Relaxed structures: Fm-3m VN(100) on P4/nmm AgLaOS(001)

2 cells of VN(100) on 1 of AgLaOS(001), with [010] along [100]; the film is strained by −1.1% and −1.1% in the plane and +0.9% along its normal. The learned potential PET-MAD placed the film on the substrate, for up to three pairs of terminations. DFT then relaxed up to 6 Å on each side of the interface, with the rest of the substrate held and the rest of the film rigid, and the same atoms of each slab alone.

The interface (4 Ag, 4 La, 12 N, 4 O, 4 S and 12 V atoms), relaxed in r2SCAN+rVV10:
40
Lattice="4.0521 0 0 0 4.0521 0 0 0 43.2" pbc="T T F"
Ag 0.002 4.048 6.629
S 4.042 2.021 7.832
La 2.024 4.052 9.482
O 2.026 2.026 10.698
O 4.051 4.051 10.672
La 0 2.026 11.928
S 2.026 0 13.463
Ag 0 0 15.201
Ag 2.026 2.026 15.201
S 0 2.026 16.939
La 2.026 0 18.474
O 2.026 2.026 19.721
O 0 4.05 19.695
La 0 2.021 20.939
S 2.027 4.038 22.538
Ag 2.024 1.952 23.907
N 0.029 0.581 26.14
N 2.048 2.569 26.084
V 2.065 0.503 26.365
V 0.005 2.637 26.391
V 4.02 0.496 28.219
V 2.127 2.675 28.236
N 2.015 0.632 28.298
N 0.084 2.543 28.299
N 4.049 0.61 30.321
N 2.093 2.559 30.314
V 2.002 0.503 30.412
V 0.086 2.66 30.41
V 0.038 0.578 32.385
N 2.064 0.578 32.385
N 0.038 2.604 32.385
V 2.064 2.604 32.385
N 0.043 0.574 34.425
N 2.069 2.6 34.425
V 2.068 0.573 34.554
V 0.042 2.599 34.554
V 0.035 0.58 36.357
V 2.062 2.606 36.357
N 2.066 0.58 36.617
N 0.04 2.607 36.617

The strained slab of Fm-3m VN(100) alone (12 N and 12 V atoms), relaxed in r2SCAN+rVV10:
24
Lattice="4.0521 0 0 0 4.0521 0 0 0 24" pbc="T T F"
N 2.05 1.947 6.735
N 0.013 3.982 6.736
V 0.04 1.97 7.03
V 2.026 3.965 7.027
N 4.008 1.891 8.941
V 1.957 2.015 8.865
V 0.096 3.895 8.864
N 2.097 4.021 8.94
V 4.013 1.891 11.048
N 2.007 1.979 10.954
N 0.053 3.936 10.954
V 2.102 4.023 11.053
N 0.012 1.94 13.022
V 2.038 1.94 13.022
V 0.012 3.966 13.022
N 2.038 3.966 13.022
N 2.043 1.935 15.063
N 0.017 3.962 15.063
V 0.015 1.935 15.191
V 2.042 3.961 15.191
V 2.035 1.941 16.994
V 0.009 3.967 16.994
N 0.013 1.942 17.255
N 2.04 3.968 17.255
